Relaxed crystal structures

SrV3NSe4 (Amm2), relaxed in r2SCAN:
{"group": "Amm2", "cell": {"a": 6.923, "b": 9.575, "c": 5.812}, "sites": [["Sr", "2a", 0, 0, 0], ["V", "2b", 0.5, 0, 0.2099], ["V", "4e", 0.5, 0.1613, 0.6971], ["N", "2b", 0.5, 0, 0.8709], ["Se", "8f", 0.2597, 0.1744, 0.3662]]}

SrV3NSe4 (C2/m), relaxed in r2SCAN:
{"group": "C2/m", "cell": {"a": 13.326, "b": 3.938, "c": 7.176, "beta": 102.54}, "sites": [["Sr", "2d", 0, 0.5, 0.5], ["V", "2a", 0, 0, 0], ["V", "4i", 0.6484, 0, 0.0708], ["N", "2b", 0, 0.5, 0], ["Se", "4i", 0.1498, 0, 0.8216], ["Se", "4i", 0.1403, 0, 0.3078]]}

SrV3NSe4 (Pm), relaxed in r2SCAN:
{"group": "Pm", "cell": {"a": 6.464, "b": 6.484, "c": 17.935, "beta": 92.58}, "sites": [["Se", "1a", 0, 0, 0], ["Se", "1b", -0.0145, 0.5, 0.0015], ["Se", "2c", 0.5102, 0.25, 0.0561], ["V", "1a", 0.2577, 0, 0.0996], ["V", "1b", 0.2501, 0.5, 0.0962], ["V", "2c", 0.8913, 0.2383, 0.0991], ["N", "1a", 0.7917, 0, 0.1656], ["N", "1b", 0.7916, 0.5, 0.1651], ["N", "2c", 0.1647, 0.2533, 0.1575], ["V", "1a", 0.067, 0, 0.2078], ["V", "1b", 0.0569, 0.5, 0.207], ["V", "2c", 0.6291, 0.2478, 0.2007], ["Se", "1a", 0.4357, 0, 0.2945], ["Se", "1b", 0.4321, 0.5, 0.2946], ["Se", "2c", 0.9348, 0.2503, 0.3125], ["V", "1a", 0.138, 0, 0.3967], ["V", "1b", 0.1429, 0.5, 0.3965], ["V", "2c", 0.5962, 0.2538, 0.3913], ["Se", "1a", 0.8043, 0, 0.4697], ["Se", "1b", 0.8037, 0.5, 0.4671], ["Se", "2c", 0.3122, 0.2492, 0.4825], ["Sr", "1a", 0.7014, 0, 0.6509], ["Sr", "1b", 0.2063, 0.5, 0.6489], ["Se", "1b", 0.7048, 0.5, 0.6488], ["Se", "1a", 0.1992, 0, 0.6572], ["Se", "1a", 0.723, 0, 0.8224], ["Se", "1b", 0.235, 0.5, 0.8206], ["Sr", "1b", 0.7318, 0.5, 0.8223], ["Sr", "1a", 0.2277, 0, 0.8247]]}

SrV3NSe4 (P2/m), relaxed in r2SCAN:
{"group": "P2/m", "cell": {"a": 13.666, "b": 3.933, "c": 7.835, "beta": 116.6}, "sites": [["Sr", "2n", 0.2335, 0.5, 0.5119], ["V", "1b", 0, 0.5, 0], ["V", "2m", 0.1577, 0, 0.0514], ["V", "2n", 0.3099, 0.5, 0.1102], ["V", "1d", 0.5, 0, 0], ["N", "2n", 0.1558, 0.5, 0.0518], ["Se", "2m", 0.0386, 0, 0.2478], ["Se", "2m", 0.2787, 0, 0.8628], ["Se", "2m", 0.3408, 0, 0.345], ["Se", "2n", 0.5164, 0.5, 0.2252]]}

SrV3NSe4 (Pmmn), relaxed in r2SCAN:
{"group": "Pmmn", "origin": 2, "cell": {"a": 12.794, "b": 3.934, "c": 7.213}, "sites": [["Sr", "2b", 0.25, 0.75, 0.407], ["V", "2a", 0.25, 0.25, 0.8606], ["V", "4f", 0.5987, 0.25, 0.1214], ["N", "2b", 0.25, 0.75, 0.8672], ["Se", "4f", 0.3928, 0.25, 0.1259], ["Se", "4f", 0.4016, 0.25, 0.6383]]}

SrV3NSe4 (Cmc21), relaxed in r2SCAN:
{"group": "Cmc2_1", "cell": {"a": 3.801, "b": 17.555, "c": 10.889}, "sites": [["Sr", "4a", 0, 0.0027, 0], ["V", "4a", 0, 0.2243, 0.3701], ["V", "4a", 0, 0.2286, 0.1074], ["V", "4a", 0, 0.3633, 0.7407], ["N", "4a", 0, 0.1492, 0.2315], ["Se", "4a", 0, 0.2079, 0.7388], ["Se", "4a", 0, 0.3473, 0.4988], ["Se", "4a", 0, 0.3513, 0.9782], ["Se", "4a", 0, 0.4988, 0.2452]]}

SrV3NSe4 (Pmma), relaxed in r2SCAN:
{"group": "Pmma", "cell": {"a": 25.816, "b": 3.935, "c": 7.193}, "sites": [["Sr", "2d", 0, 0.5, 0.5], ["Sr", "2e", 0.25, 0, 0.7057], ["V", "2a", 0, 0, 0], ["V", "4j", 0.075, 0.5, 0.9926], ["V", "2f", 0.25, 0.5, 0.2441], ["V", "4i", 0.1752, 0, 0.2288], ["N", "2b", 0, 0.5, 0], ["N", "2e", 0.25, 0, 0.2355], ["Se", "4i", 0.074, 0, 0.2424], ["Se", "4i", 0.0716, 0, 0.7532], ["Se", "4j", 0.1778, 0.5, 0.9807], ["Se", "4j", 0.1755, 0.5, 0.4701]]}

SrV3NSe4 (Pmmn), relaxed in HSE06:
{"group": "Pmmn", "origin": 2, "cell": {"a": 12.773, "b": 3.943, "c": 7.241}, "sites": [["Sr", "2b", 0.25, 0.75, 0.41], ["V", "2a", 0.25, 0.25, 0.8659], ["V", "4f", 0.5996, 0.25, 0.1203], ["N", "2b", 0.25, 0.75, 0.8716], ["Se", "4f", 0.3932, 0.25, 0.1262], ["Se", "4f", 0.4011, 0.25, 0.6408]]}

SrV3NSe4 (P2/m), relaxed in HSE06:
{"group": "P2/m", "cell": {"a": 13.669, "b": 3.96, "c": 7.857, "beta": 116.81}, "sites": [["Sr", "2n", 0.2355, 0.5, 0.5112], ["V", "1b", 0, 0.5, 0], ["V", "2m", 0.1568, 0, 0.0471], ["V", "2n", 0.3083, 0.5, 0.1081], ["V", "1d", 0.5, 0, 0], ["N", "2n", 0.1548, 0.5, 0.0497], ["Se", "2m", 0.0403, 0, 0.2469], ["Se", "2m", 0.2783, 0, 0.8625], ["Se", "2m", 0.34, 0, 0.3413], ["Se", "2n", 0.516, 0.5, 0.2234]]}

SrV3NSe4 (P-1), relaxed in r2SCAN:
{"group": "P-1", "cell": {"a": 7.023, "b": 7.865, "c": 8.476, "alpha": 62.73, "beta": 83.15, "gamma": 73.79}, "sites": [["Sr", "2i", 0.12, 0.2659, 0.4076], ["V", "2i", 0.002, 0.2625, 0.0007], ["V", "2i", 0.2634, 0.9624, 0.9427], ["V", "2i", 0.2995, 0.46, 0.9342], ["N", "1a", 0, 0, 0], ["N", "1c", 0, 0.5, 0], ["Se", "2i", 0.2122, 0.3391, 0.7178], ["Se", "2i", 0.2132, 0.837, 0.7155], ["Se", "2i", 0.3375, 0.5858, 0.1658], ["Se", "2i", 0.3468, 0.0847, 0.1609]]}

SrV3NSe4 (Pmmn), relaxed in r2SCAN+rVV10:
{"group": "Pmmn", "origin": 2, "cell": {"a": 12.71, "b": 3.918, "c": 7.147}, "sites": [["Sr", "2b", 0.25, 0.75, 0.4075], ["V", "2a", 0.25, 0.25, 0.8577], ["V", "4f", 0.5976, 0.25, 0.1218], ["N", "2b", 0.25, 0.75, 0.8635], ["Se", "4f", 0.3919, 0.25, 0.1271], ["Se", "4f", 0.4036, 0.25, 0.6362]]}

SrV3NSe4 (C2/m), relaxed in r2SCAN+rVV10:
{"group": "C2/m", "cell": {"a": 13.281, "b": 3.929, "c": 7.131, "beta": 103.72}, "sites": [["Sr", "2a", 0, 0, 0], ["V", "2d", 0, 0.5, 0.5], ["V", "4i", 0.1454, 0, 0.5726], ["N", "2c", 0, 0, 0.5], ["Se", "4i", 0.3507, 0, 0.6768], ["Se", "4i", 0.3567, 0, 0.1866]]}
